Relaxed structures: Pn-3m SiC2N4(111) on R-3c AlF3(0001)

1 cell of SiC2N4(111) on 4 of AlF3(0001), with [1-10] along [1-210]; the film is strained by +2.1% and +2.1% in the plane and −4.6% along its normal. The learned potential PET-MAD placed the film on the substrate, for up to three pairs of terminations. DFT then relaxed up to 6 Å on each side of the interface, with the rest of the substrate held and the rest of the film rigid, and the same atoms of each slab alone.

The strained slab of Pn-3m SiC2N4(111) alone (20 C, 40 N and 10 Si atoms), relaxed in r2SCAN+rVV10:
70
Lattice="-9.5902 0 0 4.7951 -8.3054 0 0 0 28.8" pbc="T T F"
N -7.53 -0.107 6.525
C -8.546 -0.725 6.646
N -7.247 -3.175 6.711
N -0.08 -1.193 6.719
Si -1.232 -2.296 6.989
N -2.775 -1.788 7.012
C -3.78 -1.097 7.024
N -4.778 -0.455 7
C -1.055 -5.101 7.133
N -0.966 -3.888 7.07
N -1.115 -6.287 7.163
C -6.962 -4.2 7.228
Si -1.397 -7.941 7.457
N 2.924 -5.332 7.773
N -1.76 -8.206 9.047
Si 3.025 -5.382 9.428
N 2.872 -6.995 10.018
N -5.078 -4.766 10.061
N 1.75 -4.46 10.14
C -4.152 -4.016 10.245
C -1.757 -8.185 10.253
C 3.027 -8.163 10.262
C 0.635 -4.023 10.252
N -0.488 -3.656 10.514
N -3.271 -3.225 10.501
N -1.531 -1.023 10.495
Si -1.758 -2.63 11.03
N -1.76 -8.177 11.454
N -1.754 -2.631 12.707
Si -1.759 -8.166 13.129
N -0.24 -7.573 13.643
N -3.03 -7.155 13.661
N -6.815 -1.468 13.654
C -4.161 -6.791 13.91
C 0.643 -6.785 13.903
C -6.563 -2.626 13.92
C -1.757 -2.648 13.912
N -5.284 -6.424 14.172
N 1.524 -5.993 14.16
N -6.326 -3.792 14.153
Si 3.037 -5.398 14.688
N -1.76 -2.64 15.112
N 3.041 -5.4 16.365
Si -1.758 -2.629 16.788
N -2.02 -4.236 17.312
N -0.24 -2.036 17.302
N -3.03 -1.618 17.32
C -1.768 -5.394 17.578
C 3.038 -5.416 17.57
C -4.16 -1.254 17.568
C 0.643 -1.248 17.561
N -1.577 -6.567 17.763
N -5.277 -0.833 17.771
N -8.036 -0.499 17.766
Si -1.77 -8.165 18.393
N 3.057 -5.413 18.776
N -1.779 -8.03 20.03
Si 2.866 -5.81 20.359
N 2.948 -7.483 20.663
Si -1.998 -3.138 20.721
N -1.578 -1.572 20.701
C -1.75 -0.357 20.664
N 1.347 -5.26 20.924
C 0.272 -4.756 20.886
N -0.865 -4.289 20.923
N -3.56 -3.561 20.961
C -4.504 -4.335 21.054
N -5.446 -5.043 21.213
C -6.584 -0.273 21.182
N -6.588 -0.689 22.298
